Relaxed point defects in Na3CaMg5Al3P8 (P1)

Each is one defect in a periodic cell, named by the atoms that it adds and removes. Nearby atoms may have rearranged, and its site needn't be the most stable one. Unless it was free, the lattice is the bulk crystal's, which may come from another functional.

Ca in place of one P atom (Al9Ca4Mg15Na9P23, charge +5), relaxed in r2SCAN:
60
Lattice="-7.1532 0.0292 -7.0452 -0.0098 8.2938 -7.0447 7.1957 -8.2888 -7.0037" pbc="T T T"
P 0.701 0.946 -18.731
Al -0.57 -1.121 -18.415
Al -3.146 3.106 -16.715
Mg 0.657 -3.194 -16.63
Al -0.084 1.05 -16.589
P -0.661 -1.062 -15.937
P -0.843 3.101 -15.924
P -4.087 5.107 -15.949
Na -5.227 7.098 -14.16
Na 1.789 -5.081 -14.099
Na 1.621 -1.155 -14.043
Ca -1.857 5.186 -14.024
Ca -1.793 -2.964 -13.938
Na -1.975 1.104 -13.945
Na 1.152 3.302 -13.868
P 4.261 -5.06 -12.324
P 4.383 -0.974 -12.287
P 0.507 -3.014 -12.228
P -2.842 -1.013 -12.222
P 0.53 0.97 -12.16
P -6.633 5.304 -12.231
P -3.06 3.164 -12.133
Mg 2.921 -2.98 -11.813
Mg -4.125 1.016 -11.56
Mg -0.621 -5.145 -11.534
Al -0.603 -1.012 -11.472
Mg 2.951 0.979 -11.541
Mg -0.691 3.117 -11.473
Mg -4.24 5.226 -11.545
Al 4.6 -4.559 -10.136
Mg 0.635 -3.137 -9.652
Al 0.57 1.083 -9.66
Al -3.059 3.097 -9.672
Mg -2.812 6.968 -9.747
Mg -2.972 -0.98 -9.607
Mg 4.043 -1.045 -9.594
Mg 0.644 5.076 -9.609
P -0.488 -0.965 -9.016
P 2.853 1.112 -8.958
P -0.49 7.324 -9.024
P 6.407 -5.363 -8.901
P 3.078 -3.452 -8.853
P -4.306 1.163 -8.886
P -0.731 3.017 -8.895
P -4.135 5.108 -8.846
Ca 3.881 -6.148 -7.634
Na -1.687 0.952 -7.139
Na 1.87 3.079 -7.053
Ca -1.718 5.22 -7.114
Na 1.789 -1.014 -7.014
Na 6.355 -7.665 -6.81
P 0.501 -3.01 -5.162
P -2.826 -1.025 -5.17
P 4.114 -5.16 -5.134
P 0.613 0.88 -5.115
Mg -4.035 1.07 -4.894
Mg -0.469 3.019 -4.807
Mg 2.937 -3.013 -4.489
Al -0.542 -1.046 -4.484
Al 0.644 1.024 -2.717

Ca in place of one P atom (Al9Ca4Mg15Na9P23, charge -1), loosely relaxed in r2SCAN:
60
Lattice="-7.1532 0.0292 -7.0452 -0.0098 8.2938 -7.0447 7.1957 -8.2888 -7.0037" pbc="T T T"
P 0.86 0.987 -18.513
Al -0.493 -0.951 -18.212
Al -3.094 3.175 -16.711
Mg 0.558 -3.19 -16.556
Al 2.08 1.091 -16.314
P -4.241 5.138 -16.015
P -0.662 -1.148 -15.864
P -0.913 3.215 -15.879
Ca 4.392 1.166 -14.523
Na -1.699 1.035 -14.171
Ca -1.902 5.154 -14.15
Ca -1.861 -3.116 -14.103
Na 1.573 -1.02 -14.11
Na 1.515 3.187 -14.136
Na -5.172 6.957 -14.108
Na 0.186 -7.447 -13.971
Na 1.894 -4.914 -14.005
P 4.141 -4.974 -12.309
P -2.908 -1.042 -12.271
P 4.446 -0.868 -12.26
P 0.475 -3.001 -12.214
P -3.124 3.101 -12.199
P -6.691 5.351 -12.206
P 0.471 0.957 -12.075
Mg -4.265 0.976 -11.677
Mg 2.949 -2.869 -11.562
Mg -0.728 3.11 -11.579
Al -0.664 -1.04 -11.487
Mg 2.908 1.025 -11.528
Mg -4.275 5.196 -11.549
Mg -0.594 -5.262 -11.335
Al 3.85 -5.18 -9.839
Mg -3.245 7.305 -9.772
Mg -3.088 -0.978 -9.664
Al 0.495 1.107 -9.664
Al -3.15 3.07 -9.739
Mg 0.498 5.163 -9.665
Mg 0.525 -3.122 -9.598
Mg 4.146 -0.94 -9.541
P -0.708 7.358 -9.065
P 2.977 -3.108 -8.966
P -0.625 -0.907 -9.014
P -4.452 1.129 -8.982
P -0.825 3.052 -8.961
P -4.143 5.054 -8.951
P 6.34 -5.375 -8.913
P 2.79 1.194 -8.949
Na -1.83 1.055 -7.154
Na 1.739 -1.051 -7.126
Na 1.692 3.13 -7.054
Ca -1.837 5.297 -7.066
P -2.868 -1.121 -5.362
P 4.136 -5.193 -5.168
P 0.464 -3.019 -5.222
P 0.421 0.942 -5.157
Mg -3.89 1.051 -4.766
Mg -0.728 3.16 -4.554
Mg 2.908 -3.095 -4.547
Al -0.689 -1.078 -4.536
Al 0.449 1.053 -2.782

Ca in place of one P atom (Al9Ca4Mg15Na9P23, charge -3), loosely relaxed in r2SCAN:
60
Lattice="-7.1532 0.0292 -7.0452 -0.0098 8.2938 -7.0447 7.1957 -8.2888 -7.0037" pbc="T T T"
Al -0.492 -0.981 -18.387
Mg 0.685 -3.194 -16.762
Al -3.074 3.244 -16.586
Al 1.474 0.961 -16.477
P -0.523 -1.092 -15.984
P -4.191 5.239 -15.961
P -0.866 3.23 -15.822
Na 1.81 -5.19 -14.209
Ca -1.835 -3.396 -14.155
Na 1.577 -1.732 -14.228
Na -1.565 1.01 -14.176
Ca 2.973 0.856 -13.943
P -2.779 -1.064 -12.327
P -3.009 3.188 -12.262
P -6.649 5.353 -12.324
P 0.519 -3.123 -12.156
P 4.36 -0.979 -12.127
P 0.66 0.908 -12.063
P 0.769 -7.349 -11.921
Mg -4.151 1.022 -11.759
Mg 3.285 -6.914 -11.638
Mg -0.603 3.118 -11.63
Mg -4.174 5.362 -11.633
Mg 3.101 -3.265 -11.467
Al -0.548 -1.103 -11.511
Mg -0.575 -5.326 -11.282
Mg 3.062 0.974 -11.144
Al -3.043 3.13 -9.803
Mg -2.988 -0.944 -9.711
Mg 0.572 5.232 -9.682
Mg -3.186 7.599 -9.657
Mg 0.624 -3.13 -9.594
Al 0.582 1.123 -9.604
Mg 4.205 -1.1 -9.45
Al 3.748 -5.704 -9.076
P -4.255 1.156 -9.129
P -4.029 5.133 -9.092
P 6.579 -5.273 -9.01
P -0.534 -0.906 -9.037
P -0.7 3.079 -9.05
P 3.045 -3.225 -8.889
P 2.847 1.19 -8.731
Na -1.815 1.11 -7.179
Ca -1.808 5.408 -7.161
Na 1.484 -4.818 -7.122
Ca -1.857 -3.011 -7.073
Na 1.794 -1.062 -7.083
Na -5.32 -0.888 -7.062
Na 6.037 -7.206 -6.981
Na 1.663 3.221 -6.987
P -2.98 3.3 -5.832
P -2.835 -0.913 -5.333
P 0.526 -2.95 -5.23
P 0.512 1.002 -5.169
P 4.115 -5.255 -5.002
Mg -0.883 3.171 -4.563
Mg 2.98 -3.075 -4.518
Al -0.642 -0.971 -4.519
Al 0.603 1.139 -2.763
P -0.56 -0.883 -2.074

Ca in place of one P atom (Al9Ca4Mg15Na9P23, charge +4, atomic moments summing to 0.2 μB), relaxed in r2SCAN:
60
Lattice="-7.1532 0.0292 -7.0452 -0.0098 8.2938 -7.0447 7.1957 -8.2888 -7.0037" pbc="T T T"
P 0.51 0.964 -18.998
Al -0.674 -1.119 -18.494
Al -3.19 3.11 -16.798
Mg 0.591 -3.14 -16.651
Al -0.03 1.088 -16.716
P -0.665 -0.994 -16.014
P -0.871 3.101 -15.966
P -4.169 5.113 -16.031
Na -5.542 6.804 -14.203
Na 1.574 -4.823 -14.06
Na 1.644 -1.06 -14.058
Ca -1.938 5.24 -14.074
Ca -1.896 -3.037 -14.017
Na -1.979 1.12 -14.036
Na 1.608 3.194 -14.032
Ca 5.447 1.033 -13.947
P -2.93 -1.015 -12.318
P 4.263 -1.039 -12.296
P 0.442 -2.946 -12.235
P 0.434 0.98 -12.186
P -3.131 3.209 -12.244
P -6.757 5.242 -12.227
P 4.012 -5.202 -12.044
Mg -4.222 1.039 -11.717
Mg 2.846 -3.008 -11.559
Mg 2.852 0.99 -11.608
Mg -0.736 3.142 -11.623
Mg -4.317 5.253 -11.557
Mg -0.705 -5.047 -11.524
Al -0.71 -0.984 -11.521
Mg 2.907 -7.244 -10.915
Al 4.278 -4.831 -9.756
Al -3.111 3.127 -9.8
Mg -3.087 -0.969 -9.705
Al 0.478 1.101 -9.741
Mg 0.539 5.107 -9.69
Mg 0.533 -3.078 -9.623
Mg 4.022 -0.952 -9.593
Mg -2.911 7.014 -9.624
P -4.359 1.196 -9.133
P -0.625 -0.923 -9.048
P 2.759 1.158 -9.006
P -0.822 3.044 -8.983
P -0.567 7.362 -8.951
P 6.412 -5.278 -8.867
P 2.971 -3.175 -8.871
P -4.192 5.069 -8.876
Na 1.706 -0.999 -7.069
Na -1.481 0.977 -7.116
Na 1.72 3.101 -7.089
Ca -1.89 5.071 -7.041
Na -4.288 0.997 -6.581
P 4.069 -5.201 -5.221
P 0.414 -2.97 -5.236
P -2.99 -0.928 -5.062
P 0.471 0.927 -5.099
Mg 2.872 -3.045 -4.575
Mg -0.701 3.031 -4.577
Al -0.662 -1.023 -4.466
Al 0.535 1.061 -2.705

Ca in place of one P atom (Al9Ca4Mg15Na9P23, charge -2, atomic moments summing to 0.3 μB), relaxed in r2SCAN:
60
Lattice="-7.1532 0.0292 -7.0452 -0.0098 8.2938 -7.0447 7.1957 -8.2888 -7.0037" pbc="T T T"
Al -0.487 -1.002 -18.37
Mg 0.657 -3.21 -16.71
Al -3.071 3.246 -16.619
Al 1.399 0.856 -16.377
P -0.532 -1.088 -15.975
P -4.199 5.225 -15.983
P -0.871 3.239 -15.847
Na 1.605 -1.59 -14.204
Na -1.594 1.041 -14.16
Na 1.831 -5.161 -14.148
Ca -1.794 -3.265 -14.121
Ca 3.184 0.989 -14.075
P 4.195 -5.018 -12.685
P -2.79 -1.043 -12.327
P -3.023 3.157 -12.258
P -6.656 5.326 -12.291
P 0.533 -3.086 -12.176
P 4.389 -0.943 -12.185
P 0.676 0.926 -12.128
P 0.797 -7.354 -11.81
Mg -4.18 1.011 -11.735
Mg 3.288 -7.032 -11.616
Mg -0.611 3.112 -11.639
Mg -4.194 5.298 -11.611
Mg 3.078 -3.159 -11.504
Al -0.548 -1.067 -11.528
Mg -0.563 -5.296 -11.297
Mg 3.048 1.001 -11.224
Al -3.059 3.092 -9.801
Mg -2.998 -0.947 -9.708
Mg 0.559 5.213 -9.686
Mg -3.217 7.466 -9.676
Mg 0.604 -3.106 -9.605
Al 0.586 1.125 -9.647
Mg 4.202 -1.031 -9.476
Al 3.868 -5.502 -9.274
P -0.538 -0.887 -9.055
P -4.299 1.142 -9.094
P -0.61 7.382 -9.092
P 6.494 -5.3 -8.963
P -0.719 3.061 -9.049
P -4.065 5.071 -9.046
P 3.051 -3.178 -8.908
P 2.852 1.205 -8.79
Na 1.456 -4.839 -7.15
Na -1.824 1.106 -7.161
Ca -1.871 -3.036 -7.077
Na 1.767 -1.026 -7.085
Ca -1.812 5.321 -7.143
Na -5.305 -0.953 -7.045
Na 1.67 3.209 -7.004
Na 6.213 -7.287 -6.895
P -2.851 -0.97 -5.321
P 0.516 -2.956 -5.238
P 4.142 -5.226 -5.063
P 0.488 0.986 -5.148
Mg -0.839 3.152 -4.553
Mg 2.971 -3.064 -4.539
Al -0.657 -0.999 -4.511
Al 0.562 1.101 -2.742

Ca in place of one Al atom (Al8Ca4Mg15Na9P24, charge -1), relaxed in r2SCAN:
60
Lattice="-7.1532 0.0292 -7.0452 -0.0098 8.2938 -7.0447 7.1957 -8.2888 -7.0037" pbc="T T T"
Al -0.561 -1.043 -18.435
Al -3.095 3.21 -16.731
Mg 0.709 -3.177 -16.602
Ca 0.622 1.103 -16.398
P -0.645 -1.208 -15.933
P 3.254 1.157 -15.879
P -0.899 3.285 -15.876
P -4.148 5.185 -15.944
Ca -1.773 -3.148 -14.065
Na -1.903 1.088 -14.057
Na 1.827 -5.211 -14.007
Na 1.884 -1.106 -14.036
Na 5.478 1.007 -14.029
P -2.812 -1.022 -12.255
P 0.553 -3.014 -12.201
P 4.346 -1.069 -12.202
P -3.034 3.173 -12.188
P -6.602 5.306 -12.238
P 0.58 -7.363 -12.143
P 4.214 -5.157 -12.145
P 0.559 0.951 -12.132
Mg -4.147 1.022 -11.604
Mg 3.026 0.994 -11.6
Mg -0.623 3.123 -11.603
Mg 3.032 -7.274 -11.492
Mg -0.615 -5.19 -11.484
Mg 2.992 -3.091 -11.499
Al -0.568 -1.041 -11.489
Mg -4.175 5.292 -11.541
Al 4.263 -5.204 -9.664
Al 0.588 1.108 -9.682
Al -3.029 3.127 -9.734
Mg 0.617 -3.119 -9.572
Mg -2.977 -0.952 -9.625
Mg 4.126 -1.041 -9.581
Mg 0.617 5.141 -9.639
Mg -2.906 7.315 -9.608
P -0.508 -0.901 -9.008
P -4.242 1.182 -8.985
P 2.867 1.172 -8.97
P -0.716 3.043 -8.962
P -0.468 7.312 -9.02
P 6.58 -5.285 -8.899
P 3.066 -3.255 -8.879
P -4.032 5.117 -8.905
Na 1.802 -1.011 -7.051
Na 1.9 -5.125 -6.969
Ca -1.837 -3.038 -7.024
Na -5.371 -0.97 -7.046
Na -1.815 1.083 -7.012
Na 1.78 3.139 -7.026
Ca -1.775 5.178 -6.997
P 0.542 -3.003 -5.223
P -2.811 -1.01 -5.205
P 4.136 -5.142 -5.099
P 0.561 0.934 -5.068
Mg 2.968 -3.027 -4.497
Mg -0.579 3.111 -4.508
Al -0.569 -1.053 -4.442
Al 0.615 1.056 -2.624

Mg in place of one P atom (Al9Ca3Mg16Na9P23, charge +3), relaxed in r2SCAN:
60
Lattice="-7.1532 0.0292 -7.0452 -0.0098 8.2938 -7.0447 7.1957 -8.2888 -7.0037" pbc="T T T"
Al -0.585 -1.107 -18.441
Al -3.035 3.079 -16.728
Mg 0.735 -3.161 -16.548
Al 0.553 1.112 -16.28
P 2.84 1.169 -16.109
P -0.478 -0.938 -16.036
P -0.692 3.036 -15.989
P -4.03 5.07 -15.936
Mg 0.506 -7.301 -14.09
Na 4.717 1.136 -14.092
Na -5.047 6.815 -14.094
Na 2.08 -4.744 -13.993
Ca -1.781 -3.115 -13.956
Na 1.832 -1.053 -13.999
Ca -1.769 5.179 -14.029
Na -1.85 1.087 -13.949
P 0.596 -3.005 -12.192
P -2.809 -1.038 -12.199
P 4.395 -0.981 -12.206
P -6.572 5.323 -12.168
P 4.186 -5.141 -12.103
P 0.548 0.945 -12.061
P -3.019 3.14 -12.105
Mg 2.93 -7.265 -11.657
Mg -0.527 -5.205 -11.552
Mg -4.139 0.998 -11.602
Mg 3.046 -3.003 -11.456
Mg 2.963 0.998 -11.483
Mg -0.616 3.117 -11.481
Mg -4.121 5.251 -11.462
Al -0.574 -1.044 -11.418
Al 4.144 -5.157 -9.682
Mg 0.696 -3.123 -9.568
Mg -2.97 -0.976 -9.576
Al 0.584 1.077 -9.599
Al -3.017 3.122 -9.649
Mg 0.647 5.144 -9.563
Mg -2.955 7.35 -9.627
Mg 4.175 -0.953 -9.52
P -0.507 -0.962 -8.951
P 2.885 1.148 -8.894
P -4.365 1.179 -8.851
P -0.709 3.033 -8.864
P -4.008 5.163 -8.878
P -0.476 7.411 -8.883
P 6.511 -5.354 -8.806
P 3.143 -3.19 -8.834
Na 1.842 -1.05 -7.025
Na -1.782 1.048 -7.013
Na 1.83 3.094 -6.997
Ca -1.753 5.205 -7.014
Na 1.8 -5.097 -6.915
P -2.822 -1.009 -5.18
P 4.195 -5.196 -5.082
P 0.545 -2.992 -5.129
P 0.566 0.952 -5.13
Mg 3.001 -3.065 -4.458
Al -0.563 -1.024 -4.477
Mg -0.609 3.107 -4.53
Al 0.612 1.07 -2.792

Mg in place of one P atom (Al9Ca3Mg16Na9P23, charge +5), relaxed in r2SCAN:
60
Lattice="-7.1532 0.0292 -7.0452 -0.0098 8.2938 -7.0447 7.1957 -8.2888 -7.0037" pbc="T T T"
Al -0.747 -1.399 -18.341
Mg 0.8 -3.262 -16.57
Al -3.011 3.104 -16.611
Al 0.619 1.112 -16.21
P -0.398 -0.968 -16.043
P -0.598 3.054 -15.937
P -3.968 5.117 -15.909
Na 2.042 -5.026 -14.102
Na 1.858 -1.397 -14.131
Ca -1.706 -3.251 -13.937
Na -1.687 1.172 -13.811
Na 2.788 1.368 -13.741
P 4.562 -0.796 -12.501
P -2.712 -1.066 -12.299
P 4.25 -5.018 -12.186
P 0.698 -3.021 -12.212
P -6.563 5.292 -12.189
P -2.911 3.13 -12.149
P 0.722 0.918 -12.016
Mg -4.053 0.988 -11.615
Mg 3.17 -2.852 -11.527
Al -0.496 -1.048 -11.468
Mg -0.507 3.116 -11.489
Mg -4.092 5.202 -11.529
Mg -0.608 -4.949 -11.388
Mg 3.139 0.863 -11.175
Al 4.22 -5.103 -9.759
Al -2.929 3.064 -9.707
Mg -2.94 7.224 -9.702
Mg 0.815 -3.043 -9.617
Mg -2.88 -0.968 -9.61
Al 0.646 1.076 -9.56
Mg 0.735 5.104 -9.559
P 2.939 -7.138 -9.272
P -0.432 -0.969 -8.986
P -0.462 7.347 -8.955
P 3.244 -3.143 -8.907
Mg 4.252 -0.89 -8.919
P -4.193 1.146 -8.91
P -0.624 3.014 -8.885
P -3.977 5.075 -8.917
P 6.485 -5.397 -8.81
P 2.931 1.187 -8.723
Mg 5.676 -7.494 -7.38
Na -5.137 -1.179 -7.158
Na -1.641 1.001 -7.098
Ca -1.672 5.133 -7.131
Na 1.677 -4.519 -7.01
Ca -1.709 -3.09 -6.98
Na 1.745 -0.979 -6.91
Na 1.852 3.134 -6.93
P -2.747 -1.076 -5.248
P 0.612 -2.963 -5.084
P 4.231 -5.267 -5.038
P 0.634 0.947 -5.048
Mg -3.769 1.047 -4.735
Mg -0.565 3.045 -4.556
Mg 3.08 -3.053 -4.436
Al -0.516 -1.006 -4.443
Al 0.733 1.039 -2.654

Mg in place of one P atom (Al9Ca3Mg16Na9P23, charge -1, atomic moments summing to 0.5 μB), relaxed in r2SCAN:
60
Lattice="-7.1532 0.0292 -7.0452 -0.0098 8.2938 -7.0447 7.1957 -8.2888 -7.0037" pbc="T T T"
Al -0.577 -1.022 -18.445
Al -3.078 3.15 -16.76
Mg 0.73 -3.08 -16.63
Al 0.546 1.057 -16.473
P -0.627 -1.02 -15.994
P -0.824 3.075 -15.926
P -4.107 5.14 -15.941
Mg 2.971 1.201 -15.416
Ca -1.785 -3.136 -14.089
Na -1.833 1.053 -14.066
Ca -1.826 5.191 -14.077
Na 1.869 -5.187 -14.011
Na 1.686 -1.179 -14.044
P -2.813 -1.042 -12.251
P -6.588 5.354 -12.256
P 4.244 -5.129 -12.224
P 0.546 -3.036 -12.195
P 4.357 -1.049 -12.245
P -3.029 3.159 -12.19
P 0.506 0.938 -12.086
P 0.618 -7.337 -11.957
Mg 2.986 0.997 -11.72
Mg -4.133 1.004 -11.613
Mg -4.159 5.285 -11.551
Mg -0.62 -5.202 -11.471
Mg 3.017 -3.083 -11.527
Al -0.58 -1.069 -11.458
Mg -0.637 3.119 -11.543
Mg 3.079 -7.227 -11.379
Al 4.309 -5.205 -9.725
Al 0.573 1.075 -9.668
Al -3.032 3.108 -9.723
Mg 0.649 -3.18 -9.589
Mg -2.977 -0.979 -9.615
Mg 4.108 -0.996 -9.626
Mg 0.633 5.153 -9.607
Mg -2.907 7.27 -9.633
P -0.511 -0.968 -8.985
P -4.24 1.159 -8.984
P 2.855 1.162 -9
P -0.458 7.355 -9.024
P 6.632 -5.215 -8.927
P 3.098 -3.233 -8.91
P -0.715 3.036 -8.939
P -4.027 5.096 -8.916
Na 1.83 -1.022 -7.072
Na -5.312 -0.944 -7.003
Na -1.82 1.083 -7.011
Na 1.8 3.112 -7.04
Ca -1.778 5.203 -7.019
Na 5.704 -7.273 -6.928
Na 1.6 -4.962 -6.936
P 0.534 -2.996 -5.185
P -2.801 -1.003 -5.224
P 4.143 -5.15 -5.138
P 0.575 0.952 -5.087
Mg 2.98 -3.052 -4.494
Al -0.568 -1.024 -4.452
Mg -0.554 3.152 -4.545
Al 0.633 1.097 -2.653

Mg in place of one P atom (Al9Ca3Mg16Na9P23, charge -3), loosely relaxed in r2SCAN:
60
Lattice="-7.1532 0.0292 -7.0452 -0.0098 8.2938 -7.0447 7.1957 -8.2888 -7.0037" pbc="T T T"
Al -0.543 -1.011 -18.447
Al -3.051 3.192 -16.737
Mg 0.744 -3.088 -16.624
Al 0.723 1.07 -16.519
P -0.561 -0.994 -15.995
P -0.802 3.085 -15.905
P -4.13 5.164 -15.921
Mg 2.997 1.115 -15.293
Ca -1.773 -3.138 -14.097
Na -1.743 1.035 -14.086
Ca -1.829 5.177 -14.093
Na 1.866 -5.219 -14.002
Na 1.737 -1.224 -14.049
P 4.195 -5.135 -12.208
P 0.563 -3.029 -12.164
P 4.391 -1.063 -12.205
P -2.804 -1.04 -12.237
P -3.023 3.135 -12.196
P -6.587 5.326 -12.244
P 0.605 -7.35 -12.077
P 0.509 0.932 -12.065
Mg 3.009 1.017 -11.889
Mg -4.153 0.993 -11.615
Mg 3.048 -3.07 -11.465
Mg -0.628 3.105 -11.55
Mg -4.142 5.282 -11.546
Mg -0.584 -5.227 -11.443
Al -0.569 -1.067 -11.431
Mg 3.034 -7.249 -11.257
Al 0.585 1.078 -9.667
Al -3.032 3.072 -9.727
Al 4.151 -5.233 -9.557
Mg 0.665 -3.178 -9.559
Mg -2.975 -0.977 -9.598
Mg 4.161 -0.917 -9.629
Mg 0.619 5.154 -9.605
Mg -2.997 7.308 -9.581
P -0.514 -0.961 -8.965
P -4.252 1.134 -8.996
P 2.862 1.205 -9.011
P -0.476 7.332 -9.04
P 6.621 -5.209 -8.912
P 3.108 -3.088 -8.868
P -0.716 3.024 -8.935
P -4.01 5.038 -8.933
Na 1.843 -1.009 -7.085
Na 5.667 -7.278 -6.966
Na 1.702 -4.944 -6.995
Na -5.329 -0.939 -6.996
Na -1.864 1.101 -6.974
Na 1.783 3.111 -7.023
Ca -1.802 5.203 -6.996
P -2.8 -1.027 -5.28
P 0.539 -3.01 -5.182
P 4.181 -5.104 -5.082
P 0.545 0.953 -5.069
Mg 2.978 -3.043 -4.473
Al -0.606 -1.046 -4.452
Mg -0.637 3.155 -4.487
Al 0.601 1.092 -2.634

Mg in place of one P atom (Al9Ca3Mg16Na9P23, charge +2, atomic moments summing to 0.3 μB), relaxed in r2SCAN:
60
Lattice="-7.1532 0.0292 -7.0452 -0.0098 8.2938 -7.0447 7.1957 -8.2888 -7.0037" pbc="T T T"
Al -0.538 -0.95 -18.299
Al -3.008 3.074 -16.716
Mg 0.715 -3.135 -16.528
Al 0.481 1.001 -16.488
P 2.802 1.147 -16.116
P -0.696 2.998 -15.959
P -4.032 5.073 -15.948
P -0.53 -1.015 -15.835
Mg 0.539 -7.265 -14.094
Na 4.714 1.126 -14.101
Na -5.041 6.839 -14.111
Na 2.094 -4.746 -13.998
Ca -1.764 -3.141 -13.956
Na 1.813 -1.015 -13.985
Na -1.801 1.069 -13.963
Na 1.765 3.119 -14.007
Ca -1.767 5.171 -14.041
P 0.602 -3.036 -12.169
P -2.802 -1.047 -12.206
P 4.19 -5.138 -12.113
P 4.426 -0.966 -12.149
P -3.012 3.156 -12.124
P -6.583 5.422 -12.133
P 0.551 0.94 -12.031
Mg 2.863 -7.255 -11.686
Mg -4.126 1.003 -11.623
Mg -0.502 -5.293 -11.54
Mg 2.975 0.988 -11.461
Mg -0.61 3.119 -11.489
Mg -4.134 5.265 -11.47
Mg 3.056 -2.998 -11.445
Al -0.563 -1.066 -11.418
Al 4.123 -5.192 -9.698
Al -3.012 3.134 -9.665
Mg -2.969 7.373 -9.651
Mg 0.682 -3.169 -9.564
Mg -2.966 -0.975 -9.596
Al 0.586 1.073 -9.585
Mg 0.647 5.155 -9.577
Mg 4.176 -0.985 -9.477
P -0.506 -0.975 -8.948
P 2.887 1.143 -8.875
P -4.334 1.184 -8.913
P -0.706 3.045 -8.868
P -4 5.173 -8.882
P -0.476 7.422 -8.913
P 6.5 -5.354 -8.841
P 3.126 -3.225 -8.824
Na 1.838 -1.062 -7.03
Na -1.81 1.078 -7.005
Na 1.835 3.107 -7.007
Ca -1.745 5.263 -6.982
P -2.824 -0.997 -5.196
P 4.206 -5.213 -5.072
P 0.548 -2.985 -5.138
P 0.567 0.976 -5.147
Mg 3.008 -3.082 -4.472
Al -0.566 -1.007 -4.485
Mg -0.6 3.16 -4.528
Al 0.619 1.091 -2.806

Mg in place of one P atom (Al9Ca3Mg16Na9P23, charge +4, atomic moments summing to 0.2 μB), relaxed in r2SCAN:
60
Lattice="-7.1532 0.0292 -7.0452 -0.0098 8.2938 -7.0447 7.1957 -8.2888 -7.0037" pbc="T T T"
Al -0.631 -1.215 -18.372
Mg 0.775 -3.228 -16.587
Al -2.956 3.11 -16.629
Al 0.636 1.103 -16.446
P 2.963 1.155 -16.26
P -0.391 -0.961 -16.023
P -0.585 3.044 -15.936
P -3.964 5.109 -15.915
Na 2.018 -5.036 -14.106
Na 1.83 -1.382 -14.12
Ca -1.706 -3.259 -13.918
Na -1.628 1.15 -13.854
Na 2.762 1.343 -13.718
P 4.541 -0.816 -12.465
P -2.709 -1.068 -12.285
P 4.237 -5.057 -12.179
P 0.682 -3.05 -12.208
P -2.905 3.138 -12.154
P -6.56 5.324 -12.195
P 0.711 0.912 -11.976
Mg 3.216 -7.245 -11.713
Mg -4.045 0.993 -11.624
Mg -0.494 -5.164 -11.455
Mg 3.161 -2.882 -11.526
Al -0.492 -1.071 -11.451
Mg -0.506 3.117 -11.478
Mg -4.093 5.221 -11.536
Mg 3.139 0.879 -11.172
Al 4.222 -5.129 -9.756
Al -2.931 3.081 -9.708
Mg -2.937 7.257 -9.689
Mg 0.778 -3.09 -9.632
Mg -2.878 -0.969 -9.61
Al 0.655 1.071 -9.535
Mg 0.73 5.121 -9.548
P -0.429 -0.979 -8.967
Mg 4.264 -0.915 -9.002
P 3.229 -3.162 -8.906
P -4.187 1.154 -8.93
P -0.625 3.022 -8.874
P -3.984 5.089 -8.92
P -0.462 7.365 -8.94
P 6.496 -5.389 -8.806
P 2.955 1.187 -8.722
Mg 5.727 -7.482 -7.254
Na -5.15 -1.161 -7.157
Na -1.693 1.028 -7.062
Ca -1.695 5.142 -7.097
Na 1.652 -4.55 -7.027
Ca -1.715 -3.081 -6.978
Na 1.766 -0.992 -6.922
Na 1.856 3.147 -6.939
P -2.767 -1.038 -5.238
P 0.607 -2.953 -5.079
P 4.254 -5.274 -5.039
P 0.637 0.961 -5.05
Mg -0.569 3.067 -4.553
Mg 3.086 -3.067 -4.436
Al -0.531 -0.987 -4.442
Al 0.73 1.053 -2.651

Mg in place of one P atom (Al9Ca3Mg16Na9P23, charge -2, atomic moments summing to 0.2 μB), relaxed in r2SCAN:
60
Lattice="-7.1532 0.0292 -7.0452 -0.0098 8.2938 -7.0447 7.1957 -8.2888 -7.0037" pbc="T T T"
Al -0.539 -1.017 -18.424
Al -3.08 3.178 -16.769
Mg 0.738 -3.1 -16.612
Al 0.623 1.118 -16.462
P -0.577 -0.999 -15.983
P -4.122 5.151 -15.953
P -0.839 3.102 -15.932
Mg 3.013 1.132 -15.405
Ca -1.779 -3.117 -14.109
Na 1.73 -1.206 -14.071
Na -1.804 1.058 -14.084
Ca -1.841 5.191 -14.091
Na 1.87 -5.213 -14.003
P -2.814 -1.036 -12.258
P 4.216 -5.114 -12.224
P 0.552 -3.03 -12.192
P 4.396 -1.044 -12.219
P -3.028 3.135 -12.203
P -6.581 5.335 -12.239
P 0.516 0.933 -12.097
P 0.639 -7.338 -11.973
Mg 3 1.001 -11.762
Mg -4.162 0.995 -11.62
Mg -0.633 3.109 -11.564
Mg -0.608 -5.209 -11.473
Mg 3.029 -3.047 -11.508
Al -0.579 -1.065 -11.464
Mg -4.145 5.271 -11.533
Mg 3.092 -7.236 -11.3
Al 4.178 -5.167 -9.673
Al 0.578 1.077 -9.683
Al -3.033 3.063 -9.731
Mg 0.65 -3.168 -9.587
Mg -2.985 -0.982 -9.624
Mg 4.157 -0.939 -9.621
Mg 0.628 5.141 -9.625
Mg -2.954 7.257 -9.562
P -0.522 -0.958 -8.994
P -4.258 1.13 -8.995
P 2.857 1.192 -9.017
P -0.714 3.02 -8.951
P -0.45 7.32 -9.027
P 6.59 -5.22 -8.913
P 3.092 -3.105 -8.891
P -4.013 5.022 -8.921
Na 1.825 -1.011 -7.095
Na 1.656 -4.957 -7.014
Na -5.313 -0.947 -6.997
Na -1.847 1.08 -7.003
Na 1.788 3.116 -7.035
Ca -1.778 5.204 -7.007
Na 5.693 -7.313 -6.934
P 0.531 -3.007 -5.204
P -2.806 -1.02 -5.239
P 4.153 -5.134 -5.144
P 0.542 0.95 -5.078
Mg 2.973 -3.047 -4.51
Mg -0.607 3.154 -4.508
Al -0.594 -1.046 -4.447
Al 0.6 1.088 -2.641
